Relaxed point defects in BiInS3 (P21/m)

Each is one defect in a periodic cell, named by the atoms that it adds and removes. Nearby atoms may have rearranged, and its site needn't be the most stable one. Unless it was free, the lattice is the bulk crystal's, which may come from another functional.

Sn in place of one In atom (Bi20In19S60Sn, charge +1), relaxed in r2SCAN+rVV10:
100
Lattice="13.0659 3.8873 -0.1509 -6.1791 7.7746 -9.7064 -6.8868 7.7746 9.8574" pbc="T T T"
S 6.368 10.69 -8.395
S -3.448 8.744 -8.298
S -0.163 10.691 -8.32
Bi 7.471 8.747 -6.452
Bi 0.961 8.744 -6.387
Bi 0.96 12.639 -6.376
Bi -5.593 8.74 -6.295
S 5.064 8.745 -5.152
S 5.064 12.633 -5.156
S -1.46 4.846 -5.1
S -1.457 8.746 -5.115
S -1.464 12.641 -5.102
S 1.824 6.807 -4.714
S 1.825 10.688 -4.721
S 1.826 14.571 -4.714
S -4.719 6.798 -4.646
S -4.717 10.708 -4.649
Bi -0.588 6.796 -3.48
Bi 5.928 6.8 -3.501
Bi -0.587 10.699 -3.482
Bi 5.934 10.688 -3.513
Bi -0.59 14.572 -3.438
Bi -7.146 10.687 -3.348
S 10.319 6.819 -1.579
S 3.792 2.919 -1.479
S 0.506 4.866 -1.467
S 7.039 4.859 -1.544
S 3.796 6.813 -1.495
S 0.468 8.742 -1.458
S 7.056 8.752 -1.549
S 3.793 10.686 -1.491
S 0.511 12.616 -1.467
S 3.798 14.57 -1.484
S 0.514 16.518 -1.476
S -2.724 6.867 -1.404
S -6.019 8.741 -1.376
S -2.725 10.621 -1.408
S -6.012 12.62 -1.394
S -2.741 14.559 -1.431
S -9.266 14.57 -1.328
In 11.391 4.868 -0.197
In 8.203 2.914 -0.054
In 4.853 4.862 -0.105
In 8.199 6.802 -0.051
In 4.864 8.751 -0.11
In 4.852 12.627 -0.1
In 1.667 2.916 0.037
In -1.674 4.849 -0.036
In 1.682 6.795 0.032
Sn -1.669 8.744 -0.022
In 1.684 10.698 0.032
In -8.202 12.626 0.047
In -1.672 12.638 -0.044
In 1.667 14.567 0.03
In -8.207 16.519 0.045
In -1.675 16.511 -0.049
In -4.881 6.795 0.111
In -4.88 10.69 0.107
In -4.861 14.572 0.096
In -11.394 14.574 0.185
S 9.271 4.861 1.321
S 2.723 4.863 1.417
S 6.016 6.808 1.39
S -0.546 6.855 1.436
S 2.732 8.745 1.402
S -0.546 10.636 1.434
S 6.016 10.697 1.405
S 2.723 12.628 1.423
S -0.523 2.92 1.463
S -3.79 4.864 1.473
S -3.743 8.743 1.468
S -3.786 12.619 1.469
S -7.042 14.568 1.539
S -0.522 14.569 1.459
S -3.792 16.514 1.467
S -7.046 10.678 1.558
S -10.335 12.622 1.555
Bi 0.583 4.847 3.446
Bi 7.131 8.743 3.356
Bi 0.578 12.637 3.442
Bi -5.931 8.74 3.54
Bi 0.619 8.743 3.46
Bi -5.928 12.623 3.493
S 4.719 8.742 4.629
S 4.742 12.633 4.608
S -1.833 4.855 4.72
S -1.813 8.74 4.71
S -1.836 12.634 4.72
S 1.462 14.555 5.048
S 1.466 6.787 5.088
S 1.462 10.702 5.089
S -5.067 6.791 5.169
S -5.06 10.693 5.163
Bi 5.586 10.68 6.292
Bi -0.959 6.803 6.367
Bi -7.473 10.694 6.435
Bi -0.962 10.688 6.368
S 0.158 8.743 8.313
S 3.444 10.691 8.292
S -6.373 8.747 8.387

Sn in place of one In atom (Bi10In9S30Sn, charge +1), relaxed in HSE06:
50
Lattice="-6.5329 7.7746 0.0755 6.8868 0 -9.8574 -6.1791 -3.8873 -9.7064" pbc="T T T"
S -3.113 0.967 -18.101
Bi 1.244 -2.924 -16.145
Bi -5.251 0.962 -16.055
S -1.108 -2.913 -14.763
S -1.099 0.955 -14.799
S 2.167 -1 -14.587
S -4.364 -0.977 -14.48
S -4.366 2.931 -14.48
Bi -0.2 -0.963 -13.185
Bi -0.184 2.909 -13.23
Bi -6.73 2.928 -13.103
S 4.183 -1.029 -11.252
S -5.66 -2.94 -11.15
S -2.362 -0.957 -11.193
S -5.641 0.969 -11.156
S 0.889 0.982 -11.234
S -2.348 2.981 -11.175
S 0.834 4.854 -11.217
S -8.897 2.915 -11.099
S -5.643 4.859 -11.14
In 5.213 0.987 -9.897
In 2 -0.971 -9.751
In -1.312 0.964 -9.823
Sn -1.308 4.861 -9.811
In -4.514 -0.974 -9.674
In -7.848 0.972 -9.744
In -4.524 2.904 -9.67
In 2.034 2.905 -9.747
In -7.856 4.869 -9.738
In -11.033 2.921 -9.59
S 3.069 0.958 -8.392
S -0.206 2.968 -8.361
S -0.217 6.753 -8.361
S -6.716 -0.963 -8.258
S -0.177 -0.968 -8.324
S -3.451 0.974 -8.323
S -3.397 4.859 -8.335
S -6.703 2.932 -8.243
S -10.007 4.862 -8.231
Bi 0.9 0.956 -6.361
Bi -5.628 0.946 -6.316
Bi -5.626 4.836 -6.289
S -1.461 0.982 -4.997
S -7.949 4.861 -4.975
S -1.444 4.862 -4.989
S -4.72 2.907 -4.703
S -4.719 6.831 -4.709
Bi -0.544 2.938 -3.4
Bi -7.071 6.839 -3.358
S -2.726 2.912 -1.411

Sn in place of one In atom (Bi10In9S30Sn, atomic moments summing to 0.7 μB), relaxed in HSE06:
50
Lattice="-6.5329 7.7746 0.0755 6.8868 0 -9.8574 -6.1791 -3.8873 -9.7064" pbc="T T T"
S -3.121 0.963 -18.094
Bi 1.271 -2.929 -16.165
Bi -5.286 0.954 -16.084
S -1.087 -2.916 -14.796
S -1.102 0.976 -14.784
S -4.361 -0.961 -14.499
S 2.172 -0.936 -14.541
S -4.371 2.898 -14.498
Bi -0.181 -0.953 -13.203
Bi -0.183 2.941 -13.205
Bi -6.725 2.93 -13.123
S 4.156 -0.951 -11.275
S 0.906 4.859 -11.257
S -5.643 -2.919 -11.153
S -2.365 -0.971 -11.193
S -5.645 0.969 -11.159
S 0.884 0.965 -11.227
S -2.373 2.906 -11.21
S -5.638 4.853 -11.152
S -8.899 2.921 -11.121
In 5.221 0.993 -9.897
In -7.856 0.978 -9.753
In -1.324 0.961 -9.823
In -7.853 4.861 -9.755
Sn -1.327 4.866 -9.827
In -4.504 -0.978 -9.673
In 2.019 -0.972 -9.741
In -4.521 2.905 -9.666
In 2.031 2.901 -9.749
In -11.032 2.924 -9.589
S 3.08 0.966 -8.382
S -6.711 -0.962 -8.264
S -0.185 -0.963 -8.339
S -3.465 0.969 -8.308
S -6.727 2.915 -8.271
S -0.166 2.865 -8.31
S -3.505 4.852 -8.261
S -0.161 6.867 -8.302
S -9.987 4.859 -8.225
Bi 0.919 0.963 -6.397
Bi -5.63 0.959 -6.295
Bi -5.646 4.846 -6.325
S -1.436 0.973 -5.014
S -1.459 4.856 -4.997
S -8.025 4.858 -4.891
S -4.719 2.929 -4.735
S -4.715 6.767 -4.716
Bi -0.535 2.927 -3.416
Bi -7.053 6.811 -3.361
S -2.715 2.922 -1.415

Sn in place of one In atom (Bi10In9S30Sn, charge -1), relaxed in HSE06:
50
Lattice="-6.5329 7.7746 0.0755 6.8868 0 -9.8574 -6.1791 -3.8873 -9.7064" pbc="T T T"
S -3.133 0.96 -18.089
Bi 1.321 -2.921 -16.169
Bi -5.316 0.941 -16.107
S -1.052 -2.915 -14.817
S -1.127 0.991 -14.756
S -4.367 -0.949 -14.496
S 2.171 -0.841 -14.471
S -4.376 2.863 -14.5
Bi -0.171 -0.935 -13.204
Bi -0.225 2.966 -13.151
Bi -6.715 2.927 -13.135
S 4.107 -0.846 -11.287
S 0.974 4.863 -11.294
S -2.386 -0.992 -11.184
S -5.655 0.961 -11.16
S 0.863 0.964 -11.207
S -2.424 2.807 -11.233
S -5.627 4.85 -11.153
S -5.637 -2.907 -11.147
S -8.908 2.926 -11.139
In 5.217 1.006 -9.895
In -7.868 0.98 -9.767
In -1.348 0.95 -9.816
In -7.848 4.853 -9.775
Sn -1.343 4.872 -9.797
In -4.51 -0.985 -9.663
In 2.027 -0.965 -9.722
In -4.524 2.904 -9.65
In 2.015 2.899 -9.747
In -11.039 2.921 -9.594
S 3.088 0.98 -8.364
S -6.718 -0.975 -8.259
S -0.203 -0.951 -8.347
S -3.489 0.96 -8.284
S -6.762 2.89 -8.298
S -0.133 2.763 -8.237
S -9.966 4.847 -8.228
S -3.641 4.849 -8.155
S -0.104 6.974 -8.222
Bi 0.941 0.949 -6.401
Bi -5.656 0.975 -6.267
Bi -5.722 4.845 -6.339
S -1.422 0.964 -5.02
S -1.469 4.852 -4.997
S -4.759 2.952 -4.76
S -8.153 4.856 -4.761
S -4.752 6.673 -4.687
Bi -0.534 2.913 -3.419
Bi -7.082 6.785 -3.331
S -2.722 2.937 -1.414

Si in place of one Bi atom (Bi9In10S30Si, charge -1), relaxed in r2SCAN+rVV10:
50
Lattice="-6.5329 7.7746 0.0755 6.8868 0 -9.8574 -6.1791 -3.8873 -9.7064" pbc="T T T"
S -3.109 0.968 -18.044
Bi -5.278 1.054 -16.123
Si 1.08 -2.955 -15.989
S -1.033 -2.915 -14.885
S -1.111 0.969 -14.8
S 2.078 -1.251 -14.733
S -4.467 3.154 -14.626
S -4.346 -0.93 -14.474
Bi -0.196 -0.978 -13.227
Bi -0.156 2.935 -13.199
Bi -6.758 2.937 -13.123
S 4.155 -0.935 -11.287
S -5.633 -2.919 -11.159
S -2.355 -0.95 -11.225
S -5.602 0.985 -11.205
S 0.902 0.954 -11.241
S -2.353 2.957 -11.192
S 0.922 4.869 -11.244
S -8.897 2.888 -11.12
S -5.665 4.858 -11.124
In 5.227 0.983 -9.869
In -7.823 0.954 -9.751
In -1.314 0.984 -9.837
In -1.291 4.915 -9.804
In 2.026 -0.984 -9.733
In -4.494 2.917 -9.675
In 2.034 2.921 -9.745
In -7.901 4.86 -9.704
In -4.489 -1.003 -9.644
In -11.029 2.945 -9.529
S 3.068 0.972 -8.351
S -6.725 -0.918 -8.293
S -0.175 -0.947 -8.306
S -3.448 0.97 -8.293
S -0.173 2.911 -8.318
S -3.464 4.853 -8.262
S -0.208 6.792 -8.312
S -6.687 2.898 -8.229
S -9.968 4.867 -8.183
Bi 0.928 0.983 -6.376
Bi -5.618 0.859 -6.346
Bi -5.593 4.825 -6.298
S -1.478 0.976 -5.015
S -1.492 4.876 -5.014
S -8.002 4.848 -4.932
S -4.682 2.878 -4.7
S -4.693 6.806 -4.686
Bi -0.537 2.943 -3.427
Bi -7.085 6.813 -3.339
S -2.724 2.903 -1.421

Si in place of one Bi atom (Bi9In10S30Si, charge +1), loosely relaxed in r2SCAN+rVV10:
50
Lattice="-6.5329 7.7746 0.0755 6.8868 0 -9.8574 -6.1791 -3.8873 -9.7064" pbc="T T T"
S -3.027 0.984 -18.109
S 0.399 -1.576 -17.598
Bi -5.352 1.036 -16.208
Si 0.873 -2.562 -15.71
S -4.538 3.484 -15.077
S -1.098 -2.836 -14.813
S -1.214 1.04 -14.732
S 2.025 -1.097 -14.641
S -4.354 -0.907 -14.495
Bi -6.68 2.98 -13.159
Bi -0.178 2.998 -13.19
Bi -0.307 -0.81 -13.049
S -8.877 3.006 -11.373
S 4.135 -0.959 -11.341
S 0.964 4.851 -11.262
S -2.387 -0.886 -11.228
S 0.883 0.967 -11.223
S -2.371 2.906 -11.19
S -5.641 -2.861 -11.067
S -5.645 0.897 -11.052
S -5.657 4.871 -11.149
In -7.937 1.164 -9.933
In -1.32 4.87 -9.892
In 5.205 0.873 -9.839
In -1.329 0.991 -9.765
In -7.877 4.888 -9.805
In 2.036 -0.999 -9.733
In 2.075 2.924 -9.727
In -11.068 2.929 -9.567
In -4.504 2.878 -9.641
In -4.429 -1.086 -9.531
S 3.072 0.942 -8.352
S -0.243 6.656 -8.405
S -0.183 -0.948 -8.333
S -6.74 2.864 -8.291
S -0.142 2.943 -8.305
S -3.47 4.82 -8.279
S -3.484 0.914 -8.218
S -9.849 4.746 -8.245
Bi 0.924 0.984 -6.368
Bi -5.747 0.982 -6.327
Bi -5.623 4.861 -6.328
S -1.472 0.981 -5.01
S -1.457 4.913 -5.034
S -8.021 4.913 -4.915
S -4.706 2.868 -4.746
S -4.679 6.772 -4.732
Bi -0.508 2.943 -3.435
Bi -7.07 6.83 -3.344
S -2.627 2.899 -1.298

Si in place of one Bi atom (Bi9In10S30Si, atomic moments summing to 0.5 μB), loosely relaxed in r2SCAN+rVV10:
50
Lattice="-6.5329 7.7746 0.0755 6.8868 0 -9.8574 -6.1791 -3.8873 -9.7064" pbc="T T T"
S -3.092 0.98 -18.038
Bi -5.322 1.023 -16.146
Si -5.425 4.81 -15.56
S -0.959 -2.908 -14.938
S -1.134 0.978 -14.786
S 2.103 -1.233 -14.728
S -4.436 3.134 -14.589
S -4.344 -0.927 -14.512
Bi -0.231 -0.92 -13.16
Bi -0.148 2.941 -13.212
Bi -6.806 2.861 -13.029
S 4.151 -0.947 -11.305
S 0.905 0.947 -11.268
S -5.626 -2.914 -11.151
S -2.371 -0.952 -11.25
S -5.62 1.022 -11.245
S -2.345 2.947 -11.208
S 0.932 4.865 -11.231
S -8.896 2.886 -11.118
S -5.675 4.857 -11.144
In -1.314 0.982 -9.852
In 5.22 0.978 -9.883
In -7.828 0.936 -9.756
In -1.287 4.922 -9.826
In 2.03 -0.976 -9.745
In -4.495 2.924 -9.696
In 2.046 2.941 -9.742
In -7.894 4.875 -9.725
In -4.496 -1.031 -9.631
In -11.062 2.94 -9.495
S 3.069 0.983 -8.367
S -6.717 -0.926 -8.297
S -0.181 -0.946 -8.332
S -3.462 0.961 -8.329
S -0.178 2.941 -8.331
S -3.437 4.854 -8.298
S -0.219 6.829 -8.3
S -6.692 2.884 -8.237
S -9.953 4.856 -8.203
Bi -5.676 0.901 -6.392
Bi 0.921 0.974 -6.387
Bi -5.574 4.82 -6.294
S -1.483 0.953 -5.013
S -1.51 4.859 -5.001
S -7.979 4.864 -4.94
S -4.671 2.871 -4.728
S -4.667 6.818 -4.702
Bi -0.542 2.915 -3.435
Bi -7.059 6.814 -3.339
S -2.736 2.905 -1.444

Si in place of one Bi atom (Bi9In10S30Si, charge +1), loosely relaxed in HSE06:
50
Lattice="-6.5329 7.7746 0.0755 6.8868 0 -9.8574 -6.1791 -3.8873 -9.7064" pbc="T T T"
S -3.03 1 -18.13
S 0.386 -1.613 -17.582
Bi -5.369 1.043 -16.214
Si 0.85 -2.557 -15.695
S -4.567 3.485 -15.093
S -1.101 -2.832 -14.79
S -1.182 1.029 -14.706
S 2 -1.09 -14.636
S -4.377 -0.92 -14.519
Bi -6.651 3.002 -13.157
Bi -0.159 2.994 -13.188
Bi -0.281 -0.802 -13.027
S -8.851 3.023 -11.397
S 4.143 -0.963 -11.326
S 0.962 4.846 -11.262
S -2.376 -0.888 -11.214
S 0.878 0.975 -11.211
S -2.358 2.903 -11.157
S -5.646 4.869 -11.142
S -5.651 -2.866 -11.042
S -5.65 0.899 -11.042
In -7.95 1.18 -9.959
In -1.323 4.872 -9.893
In 5.19 0.87 -9.838
In -1.332 0.985 -9.76
In -7.859 4.887 -9.824
In 2.035 -0.994 -9.734
In 2.084 2.937 -9.727
In -11.07 2.925 -9.569
In -4.506 2.873 -9.635
In -4.43 -1.095 -9.531
S 3.056 0.948 -8.37
S -0.244 6.646 -8.413
S -0.181 -0.946 -8.339
S -6.742 2.857 -8.303
S -0.135 2.948 -8.315
S -9.83 4.739 -8.286
S -3.491 4.824 -8.293
S -3.503 0.901 -8.238
Bi 0.906 0.986 -6.374
Bi -5.771 0.96 -6.323
Bi -5.653 4.865 -6.335
S -1.433 0.985 -4.982
S -1.414 4.925 -5.007
S -8.001 4.913 -4.878
S -4.75 2.866 -4.784
S -4.706 6.768 -4.762
Bi -0.472 2.953 -3.435
Bi -7.045 6.829 -3.344
S -2.619 2.898 -1.281

Si in place of one Bi atom (Bi9In10S30Si, atomic moments summing to 0.5 μB), relaxed in HSE06:
50
Lattice="-6.5329 7.7746 0.0755 6.8868 0 -9.8574 -6.1791 -3.8873 -9.7064" pbc="T T T"
S -3.111 0.979 -18.058
Bi -5.342 1.029 -16.148
Si 1.073 -2.948 -15.624
S -0.979 -2.9 -14.9
S -1.09 0.975 -14.776
S 2.068 -1.244 -14.715
S -4.486 3.149 -14.585
S -4.38 -0.92 -14.541
Bi -0.217 -0.922 -13.15
Bi -0.126 2.95 -13.209
Bi -6.79 2.868 -13.014
S 4.165 -0.947 -11.291
S 0.89 0.938 -11.258
S -2.356 -0.951 -11.245
S -5.627 1.029 -11.235
S -2.321 2.946 -11.178
S 0.925 4.859 -11.234
S -5.633 -2.912 -11.14
S -8.872 2.879 -11.11
S -5.684 4.847 -11.128
In 5.21 0.973 -9.888
In -1.317 0.977 -9.843
In -1.293 4.924 -9.824
In 2.036 -0.979 -9.748
In -7.828 0.934 -9.749
In -4.482 2.924 -9.691
In 2.051 2.943 -9.747
In -7.896 4.873 -9.729
In -4.481 -1.04 -9.627
In -11.05 2.938 -9.511
S -0.172 -0.943 -8.351
S 3.052 0.981 -8.389
S -6.701 -0.931 -8.312
S -3.472 0.952 -8.34
S -0.16 2.947 -8.337
S -3.463 4.858 -8.308
S -0.206 6.815 -8.335
S -6.674 2.878 -8.242
S -9.943 4.846 -8.223
Bi -5.686 0.893 -6.393
Bi 0.899 0.978 -6.395
Bi -5.606 4.821 -6.308
S -1.45 0.967 -4.994
S -1.474 4.86 -4.982
S -7.958 4.863 -4.917
S -4.701 2.876 -4.759
S -4.706 6.814 -4.733
Bi -0.512 2.923 -3.434
Bi -7.04 6.818 -3.341
S -2.715 2.907 -1.419

Si in place of one Bi atom (Bi9In10S30Si, charge -1), relaxed in HSE06:
50
Lattice="-6.5329 7.7746 0.0755 6.8868 0 -9.8574 -6.1791 -3.8873 -9.7064" pbc="T T T"
S -3.122 0.972 -18.064
Bi -5.301 1.065 -16.128
Si 1.054 -2.949 -15.961
S -1.027 -2.917 -14.825
S -1.08 0.955 -14.783
S 2.048 -1.231 -14.727
S -4.496 3.147 -14.623
S -4.373 -0.929 -14.502
Bi -0.177 -0.975 -13.207
Bi -0.13 2.933 -13.203
Bi -6.733 2.935 -13.102
S 4.158 -0.938 -11.276
S -2.347 -0.945 -11.208
S -5.604 0.988 -11.199
S 0.903 0.959 -11.232
S -2.34 2.958 -11.167
S 0.925 4.851 -11.25
S -5.639 -2.921 -11.141
S -8.884 2.875 -11.105
S -5.671 4.858 -11.114
In 5.22 0.982 -9.871
In -7.823 0.943 -9.756
In -1.309 0.985 -9.834
In -1.287 4.914 -9.818
In 2.029 -0.976 -9.734
In -4.496 2.918 -9.676
In 2.037 2.92 -9.744
In -7.903 4.858 -9.718
In -4.486 -1.002 -9.645
In -11.03 2.941 -9.535
S 3.066 0.973 -8.361
S -6.72 -0.909 -8.305
S -0.172 -0.947 -8.32
S -3.457 0.969 -8.312
S -0.17 2.918 -8.33
S -3.468 4.856 -8.287
S -0.212 6.773 -8.345
S -6.688 2.901 -8.245
S -9.968 4.865 -8.22
Bi -5.644 0.851 -6.352
Bi 0.904 0.984 -6.383
Bi -5.62 4.82 -6.308
S -1.446 0.975 -4.988
S -1.461 4.88 -4.987
S -7.977 4.852 -4.905
S -4.71 2.889 -4.729
S -4.717 6.806 -4.717
Bi -0.507 2.949 -3.424
Bi -7.052 6.815 -3.333
S -2.725 2.899 -1.411

Nb in place of one Bi atom (Bi9In10NbS30, charge +2), loosely relaxed in r2SCAN+rVV10:
50
Lattice="-6.5329 7.7746 0.0755 6.8868 0 -9.8574 -6.1791 -3.8873 -9.7064" pbc="T T T"
S -3.038 0.992 -17.99
S -6.289 3.164 -17.803
Nb 0.777 -2.912 -16.108
Bi -5.334 0.949 -16.127
S -1.168 -2.893 -14.891
S 2.025 -1.264 -14.874
S -4.556 3.212 -14.763
S -1.104 1.025 -14.747
S -4.378 -0.936 -14.487
Bi -0.125 2.952 -13.204
Bi -0.177 -0.877 -13.134
Bi -6.759 2.857 -13.046
S -2.34 -0.963 -11.264
S 4.207 -0.985 -11.27
S 0.921 0.9 -11.285
S -2.372 2.839 -11.293
S -5.703 1 -11.176
S -8.89 2.959 -11.178
S -5.635 -2.895 -11.091
S -5.638 4.835 -11.148
S 0.917 4.927 -11.097
In -1.301 0.942 -9.855
In 5.189 0.979 -9.91
In -1.377 4.755 -9.928
In -7.887 1.055 -9.766
In 2.05 -0.991 -9.742
In -4.481 2.905 -9.697
In 2.067 2.97 -9.674
In -7.857 4.886 -9.743
In -4.434 -1.063 -9.622
In -10.995 2.958 -9.492
S 3.076 0.979 -8.372
S -0.16 -0.954 -8.339
S -3.46 0.938 -8.333
S -0.185 2.945 -8.34
S -3.398 4.845 -8.31
S -6.674 2.873 -8.239
S -9.905 4.84 -8.169
S -6.583 -1.149 -8.082
Bi 0.908 0.944 -6.373
Bi -5.624 1.002 -6.375
Bi -5.563 4.852 -6.286
S -1.488 0.935 -5.012
S -1.495 4.848 -4.998
S -7.96 4.864 -4.936
S -4.633 2.893 -4.727
S -4.65 6.813 -4.702
Bi -0.571 2.896 -3.421
Bi -7.051 6.81 -3.34
S -2.711 2.955 -1.359

Nb in place of one Bi atom (Bi9In10NbS30, atomic moments summing to 1.7 μB), loosely relaxed in r2SCAN+rVV10:
50
Lattice="-6.5329 7.7746 0.0755 6.8868 0 -9.8574 -6.1791 -3.8873 -9.7064" pbc="T T T"
S -3.098 0.971 -18.014
Nb 1.147 -2.858 -16.286
Bi -5.28 1.034 -16.081
S -0.97 -2.932 -14.998
S 2.193 -1.174 -14.775
S -1.099 0.948 -14.775
S -4.466 3.111 -14.625
S -4.361 -0.937 -14.486
Bi -0.143 -1.008 -13.269
Bi -6.709 2.941 -13.16
Bi -0.183 2.91 -13.197
S 4.177 -0.975 -11.256
S 0.903 0.919 -11.272
S -2.386 2.877 -11.25
S -5.636 -2.937 -11.198
S -2.328 -1 -11.219
S 0.879 4.885 -11.159
S -5.677 0.969 -11.142
S -8.938 2.971 -11.075
S -5.628 4.838 -11.136
In 5.216 0.983 -9.899
In -1.359 4.813 -9.852
In -1.311 0.963 -9.85
In -4.499 -0.988 -9.677
In 2.015 -0.986 -9.736
In -7.88 1.026 -9.727
In -4.502 2.916 -9.67
In 2.019 2.924 -9.714
In -7.854 4.862 -9.694
In -11.04 2.948 -9.526
S 3.036 0.969 -8.355
S -0.207 -0.977 -8.317
S -3.449 0.983 -8.294
S -0.206 2.92 -8.339
S -3.425 4.861 -8.286
S -6.644 -1.088 -8.189
S -6.709 2.921 -8.22
S -0.166 6.994 -8.21
S -10.103 4.887 -8.087
Bi 0.91 0.979 -6.366
Bi -5.573 0.916 -6.326
Bi -5.585 4.834 -6.259
S -1.506 0.968 -4.993
S -7.973 4.828 -4.957
S -1.493 4.867 -5.014
S -4.667 2.881 -4.692
S -4.69 6.829 -4.675
Bi -0.571 2.934 -3.415
Bi -7.088 6.83 -3.324
S -2.724 2.945 -1.373

Nb in place of one Bi atom (Bi9In10NbS30, charge -2, atomic moments summing to 1.7 μB), loosely relaxed in r2SCAN+rVV10:
50
Lattice="-6.5329 7.7746 0.0755 6.8868 0 -9.8574 -6.1791 -3.8873 -9.7064" pbc="T T T"
S -3.089 0.939 -18.019
Nb 1.191 -2.887 -16.334
Bi -5.277 1.079 -16.073
S -0.946 -2.858 -14.942
S 2.226 -1.152 -14.766
S -1.116 0.91 -14.757
S -4.437 3.104 -14.606
S -4.356 -0.93 -14.501
Bi -0.098 -1.017 -13.234
Bi -0.205 2.881 -13.237
Bi -6.698 2.975 -13.133
S -5.658 -2.984 -11.319
S 4.12 -0.971 -11.267
S -2.296 -1.003 -11.242
S -5.651 1.023 -11.189
S 0.93 0.983 -11.207
S -2.388 2.93 -11.211
S 0.881 4.878 -11.215
S -8.92 2.945 -11.087
S -5.639 4.855 -11.083
In 5.226 0.975 -9.947
In -1.314 0.974 -9.847
In -1.322 4.867 -9.83
In -4.493 -0.98 -9.715
In 1.993 -0.96 -9.691
In -7.849 0.994 -9.725
In 2.007 2.91 -9.696
In -7.895 4.858 -9.659
In -11.05 2.909 -9.571
In -4.509 2.933 -9.64
S -0.239 -0.98 -8.276
S -3.421 1.036 -8.262
S 3.069 0.964 -8.31
S -0.218 2.937 -8.306
S -3.408 4.881 -8.276
S -0.162 6.962 -8.268
S -6.644 -1.163 -8.194
S -6.728 2.914 -8.212
S -10.137 4.825 -8.108
Bi 0.907 0.993 -6.367
Bi -5.553 0.822 -6.327
Bi -5.602 4.819 -6.254
S -1.52 1.025 -4.991
S -7.993 4.734 -5.039
S -1.492 4.903 -5.001
S -4.682 2.847 -4.707
S -4.731 6.845 -4.643
Bi -0.559 2.958 -3.394
Bi -7.137 6.844 -3.333
S -2.747 2.949 -1.402

Nb in place of one Bi atom (Bi9In10NbS30, charge -1, atomic moments summing to 2.4 μB), loosely relaxed in r2SCAN+rVV10:
50
Lattice="-6.5329 7.7746 0.0755 6.8868 0 -9.8574 -6.1791 -3.8873 -9.7064" pbc="T T T"
S -3.089 0.936 -18.031
Nb 1.19 -2.907 -16.339
Bi -5.267 1.06 -16.069
S -0.956 -2.899 -14.939
S -1.108 0.938 -14.803
S 2.16 -1.172 -14.724
S -4.43 3.112 -14.624
S -4.355 -0.932 -14.481
Bi -0.133 -1.014 -13.263
Bi -0.21 2.903 -13.216
Bi -6.695 2.969 -13.165
S -5.642 -2.922 -11.271
S 4.157 -0.975 -11.272
S -2.35 -0.993 -11.188
S 0.908 0.976 -11.221
S -2.392 2.903 -11.229
S 0.863 4.865 -11.195
S -5.668 0.972 -11.139
S -8.919 2.958 -11.093
S -5.64 4.855 -11.105
In 5.223 0.981 -9.935
In -1.324 0.976 -9.835
In -1.348 4.846 -9.831
In -4.489 -0.984 -9.683
In 2.012 -0.975 -9.723
In -7.869 1.006 -9.726
In -4.506 2.92 -9.656
In 2.02 2.901 -9.713
In -7.881 4.86 -9.669
In -11.036 2.923 -9.569
S -0.205 -0.968 -8.294
S -3.447 0.997 -8.271
S 3.053 0.955 -8.328
S -0.202 2.929 -8.314
S -3.433 4.866 -8.27
S -0.148 6.969 -8.278
S -6.635 -1.116 -8.208
S -6.714 2.919 -8.213
S -10.12 4.853 -8.107
Bi 0.916 0.989 -6.369
Bi -5.572 0.862 -6.303
Bi -5.593 4.824 -6.253
S -1.513 0.983 -5.001
S -7.985 4.824 -4.977
S -1.483 4.904 -5.026
S -4.689 2.873 -4.675
S -4.701 6.825 -4.668
Bi -0.563 2.938 -3.417
Bi -7.096 6.835 -3.335
S -2.728 2.949 -1.398

Nb in place of one Bi atom (Bi9In10NbS30, charge +1, atomic moments summing to 0.9 μB), loosely relaxed in r2SCAN+rVV10:
50
Lattice="-6.5329 7.7746 0.0755 6.8868 0 -9.8574 -6.1791 -3.8873 -9.7064" pbc="T T T"
S -3.056 0.992 -17.995
S -6.3 3.176 -17.869
Nb 0.752 -2.894 -16.116
Bi -5.335 1.007 -16.1
S -1.192 -2.896 -14.843
S 2.062 -1.249 -14.816
S -1.102 0.998 -14.745
S -4.533 3.185 -14.745
S -4.365 -0.912 -14.491
Bi -0.141 2.941 -13.211
Bi -0.15 -0.901 -13.136
Bi -6.725 2.879 -13.063
S 4.209 -0.979 -11.274
S 0.928 0.914 -11.281
S -2.391 2.846 -11.29
S -5.6 -2.9 -11.165
S -2.326 -0.965 -11.248
S -8.895 2.954 -11.181
S -5.696 0.979 -11.148
S -5.638 4.842 -11.139
S 0.909 4.922 -11.117
In 5.227 0.975 -9.912
In -1.373 4.76 -9.926
In -1.301 0.953 -9.849
In -7.893 1.059 -9.756
In 2.053 -0.984 -9.738
In -4.489 2.903 -9.675
In 2.056 2.962 -9.68
In -7.866 4.866 -9.723
In -4.439 -1.052 -9.639
In -11.004 2.962 -9.506
S 3.054 0.98 -8.361
S -0.204 2.908 -8.368
S -0.157 -0.961 -8.334
S -3.459 0.942 -8.312
S -3.391 4.85 -8.303
S -6.688 2.897 -8.247
S -9.934 4.847 -8.164
S -6.6 -1.159 -8.137
Bi 0.915 0.97 -6.386
Bi -5.595 0.93 -6.329
Bi -5.57 4.832 -6.286
S -1.499 0.944 -5.003
S -7.965 4.856 -4.955
S -1.507 4.869 -4.985
S -4.639 2.878 -4.711
S -4.655 6.816 -4.718
Bi -0.557 2.903 -3.427
Bi -7.045 6.816 -3.356
S -2.707 2.947 -1.355
